Relaxed structures from a DFT study of As substituting for Si at the coincidence interface of tetragonal WSi2(110) with Ta-terminated WC-type TaN(0001)

They can include metastable forms and reference structures, such as a clean host or a free molecule. Learned potentials proposed many of the starting structures, and made any amorphous part.

A slab (AsN27Si47Ta36W24), relaxed in r2SCAN with the first 30 atoms held:
135
Lattice="9.0291 0 0 4.4596 7.8509 0 0 0 35.37" pbc="T T F"
N 3.087 0.066 13.647
N 4.555 2.67 13.633
N 7.56 2.696 13.634
N 5.983 5.327 13.565
N 9.033 5.284 13.633
N 0.057 0.073 13.676
N 6.062 0.069 13.683
N 1.55 2.692 13.656
N 3.017 5.288 13.671
Ta 4.52 4.399 15.024
Ta 7.423 4.5 14.988
Ta 6.052 7.072 15.049
Ta 6.108 1.781 15.085
Ta 9.1 1.89 15.107
Ta 10.508 4.349 15.133
Ta 9.045 6.99 15.101
Ta 3.102 1.817 15.178
Ta 12.052 7.009 15.187
Si 5.632 5.585 17.247
Si 7.836 1.638 17.416
Si 10.167 2.918 17.395
Si 5.564 3.06 17.352
Si 10.132 5.704 17.4
Si 7.736 6.951 17.38
W 1.064 0.369 17.514
W 5.571 0.404 17.495
W 7.966 4.25 17.503
W 3.317 4.338 17.486
Si 3.318 1.665 17.698
Si 12.384 6.914 17.69
As 6.077 5.327 4.586
Ta 3.036 1.826 6.524
Ta 6.059 1.787 6.509
Ta 9.084 1.822 6.526
Ta 4.496 4.409 6.474
Ta 7.594 4.399 6.474
Ta 10.56 4.414 6.525
Ta 6.018 7.105 6.477
Ta 9.05 7.059 6.505
Ta 12.019 7.062 6.513
N 6.032 5.304 7.922
N 3.066 0.077 7.978
N 6.069 0.068 7.968
N 9.067 0.078 7.982
N 1.537 2.686 7.989
N 4.543 2.676 7.977
N 7.559 2.671 7.978
N 9.054 5.306 7.977
N 12.04 5.307 7.98
Ta 4.532 4.431 9.342
Ta 7.542 4.43 9.34
Ta 6.018 7.048 9.345
Ta 3.047 1.812 9.373
Ta 6.055 1.814 9.359
Ta 9.065 1.812 9.373
Ta 10.552 4.431 9.373
Ta 9.027 7.046 9.359
Ta 12.039 7.046 9.368
N 0.042 0.067 10.808
N 3.061 0.071 10.802
N 6.072 0.065 10.808
N 1.54 2.682 10.82
N 4.543 2.681 10.799
N 7.555 2.683 10.796
N 3.018 5.309 10.806
N 6.028 5.305 10.772
N 9.042 5.303 10.797
Ta 3.053 1.81 12.247
Ta 6.062 1.812 12.227
Ta 9.066 1.81 12.243
Ta 4.525 4.433 12.201
Ta 7.534 4.432 12.195
Ta 10.551 4.431 12.243
Ta 9.032 7.041 12.232
Ta 6.014 7.053 12.209
Ta 12.038 7.048 12.256
Si 6.732 1.042 19.738
W 4.486 2.36 19.748
Si 2.208 3.66 19.737
Si 6.738 3.658 19.701
Si 4.469 4.964 19.726
Si 8.976 4.958 19.73
W 6.713 6.264 19.735
Si 8.946 7.577 19.742
Si 2.204 1.023 19.8
W 8.994 2.334 19.752
W 11.207 6.27 19.76
Si 4.456 7.582 19.8
W 1.106 0.378 22.028
W 5.614 0.383 22.012
Si 3.364 1.7 22.03
Si 7.87 1.698 22.014
Si 5.601 3 22.031
Si 10.107 2.999 22.016
W 3.338 4.311 22.006
W 7.849 4.309 22.008
Si 5.594 5.615 22.017
Si 10.099 5.617 22.039
Si 7.821 6.913 22.014
Si 12.334 6.919 22.034
Si 2.229 1.035 24.299
Si 6.737 1.033 24.292
W 4.483 2.339 24.275
W 8.988 2.342 24.262
Si 2.22 3.659 24.304
Si 6.726 3.654 24.3
Si 4.455 4.959 24.29
Si 8.968 4.959 24.294
W 6.702 6.267 24.284
W 11.217 6.277 24.277
Si 4.439 7.576 24.308
Si 8.957 7.58 24.299
W 1.103 0.389 26.52
W 5.617 0.38 26.532
W 3.31 4.293 26.483
W 7.854 4.302 26.519
Si 3.363 1.697 26.59
Si 7.862 1.687 26.558
Si 5.58 3.029 26.614
Si 10.121 3.002 26.559
Si 5.569 5.607 26.619
Si 10.107 5.62 26.59
Si 7.815 6.914 26.595
Si 12.36 6.89 26.615
W 4.497 2.344 28.736
W 9.01 2.355 28.665
W 6.693 6.262 28.728
W 11.23 6.286 28.737
Si 2.185 1.045 28.842
Si 6.763 1.047 28.838
Si 2.263 3.683 28.838
Si 8.959 4.919 28.842
Si 8.978 7.591 28.831
Si 6.794 3.638 28.872
Si 4.462 7.646 28.873

A slab (AsN27Si47Ta36W24), relaxed in r2SCAN with the first 30 atoms held:
135
Lattice="9.0291 0 0 4.4596 7.8509 0 0 0 35.37" pbc="T T F"
N 3.087 0.066 13.647
N 4.555 2.67 13.633
N 7.56 2.696 13.634
N 5.983 5.327 13.565
N 9.033 5.284 13.633
N 0.057 0.073 13.676
N 6.062 0.069 13.683
N 1.55 2.692 13.656
N 3.017 5.288 13.671
Ta 4.52 4.399 15.024
Ta 7.423 4.5 14.988
Ta 6.052 7.072 15.049
Ta 6.108 1.781 15.085
Ta 9.1 1.89 15.107
Ta 10.508 4.349 15.133
Ta 9.045 6.99 15.101
Ta 3.102 1.817 15.178
Ta 12.052 7.009 15.187
Si 5.632 5.585 17.247
Si 7.836 1.638 17.416
Si 10.167 2.918 17.395
Si 5.564 3.06 17.352
Si 10.132 5.704 17.4
Si 7.736 6.951 17.38
W 1.064 0.369 17.514
W 5.571 0.404 17.495
W 7.966 4.25 17.503
W 3.317 4.338 17.486
Si 3.318 1.665 17.698
Si 12.384 6.914 17.69
Ta 3.048 1.815 6.507
Ta 6.058 1.813 6.505
Ta 9.068 1.814 6.508
Ta 4.533 4.432 6.502
Ta 7.545 4.431 6.5
Ta 10.555 4.431 6.508
Ta 9.032 7.049 6.506
Ta 12.04 7.049 6.509
Ta 6.021 7.05 6.503
N 0.047 0.07 7.974
N 3.06 0.07 7.971
N 6.07 0.068 7.974
N 1.536 2.686 7.975
N 4.545 2.684 7.97
N 7.556 2.684 7.97
N 3.02 5.305 7.973
N 6.031 5.304 7.964
N 9.044 5.304 7.97
Ta 7.542 4.43 9.348
Ta 3.046 1.812 9.363
Ta 6.055 1.812 9.359
Ta 9.066 1.813 9.363
Ta 4.53 4.43 9.351
Ta 10.552 4.43 9.363
Ta 6.018 7.049 9.354
Ta 9.03 7.048 9.361
Ta 12.037 7.048 9.368
N 0.042 0.069 10.807
N 3.061 0.074 10.802
N 6.072 0.065 10.808
N 1.539 2.682 10.812
N 4.541 2.679 10.798
N 7.556 2.681 10.795
N 3.016 5.309 10.805
N 6.028 5.305 10.781
N 9.045 5.303 10.796
Ta 3.053 1.81 12.245
Ta 6.063 1.811 12.227
Ta 9.066 1.81 12.241
Ta 4.524 4.433 12.204
Ta 7.534 4.431 12.198
Ta 10.55 4.431 12.242
Ta 9.032 7.042 12.232
Ta 6.013 7.054 12.212
Ta 12.038 7.048 12.255
Si 6.731 1.041 19.737
W 4.485 2.361 19.748
Si 2.208 3.66 19.737
Si 6.737 3.659 19.702
Si 4.468 4.964 19.726
Si 8.976 4.958 19.73
W 6.712 6.264 19.735
Si 8.946 7.577 19.742
Si 2.204 1.023 19.8
W 8.993 2.334 19.751
W 11.207 6.27 19.76
Si 4.456 7.582 19.8
W 1.104 0.378 22.028
W 5.612 0.383 22.011
Si 3.364 1.701 22.031
Si 7.867 1.698 22.011
Si 5.6 3 22.032
Si 10.106 2.999 22.014
W 3.337 4.311 22.005
W 7.848 4.309 22.008
Si 5.593 5.615 22.018
Si 10.099 5.618 22.04
Si 7.82 6.913 22.013
Si 12.332 6.919 22.035
Si 2.229 1.033 24.299
Si 6.735 1.033 24.295
W 4.481 2.339 24.275
W 8.987 2.343 24.261
Si 2.223 3.662 24.301
Si 6.723 3.652 24.3
Si 4.452 4.959 24.289
Si 8.966 4.962 24.294
W 6.699 6.267 24.285
W 11.215 6.277 24.277
Si 4.435 7.577 24.307
Si 8.957 7.581 24.299
W 1.103 0.389 26.517
W 5.62 0.383 26.529
Si 10.1 2.991 26.524
W 3.302 4.289 26.492
W 7.852 4.304 26.516
Si 3.366 1.693 26.599
Si 7.86 1.687 26.557
Si 5.573 3.029 26.63
Si 5.581 5.615 26.601
Si 10.104 5.627 26.598
Si 7.826 6.923 26.593
Si 12.355 6.886 26.631
W 8.989 2.344 28.667
W 6.721 6.279 28.719
Si 2.179 1.016 28.845
Si 6.725 1.026 28.831
W 4.479 2.37 28.773
Si 2.166 3.629 28.752
Si 8.93 4.929 28.844
W 11.243 6.261 28.773
Si 8.98 7.594 28.849
Si 6.798 3.672 28.885
Si 4.492 7.633 28.886
As 3.819 4.59 30.114
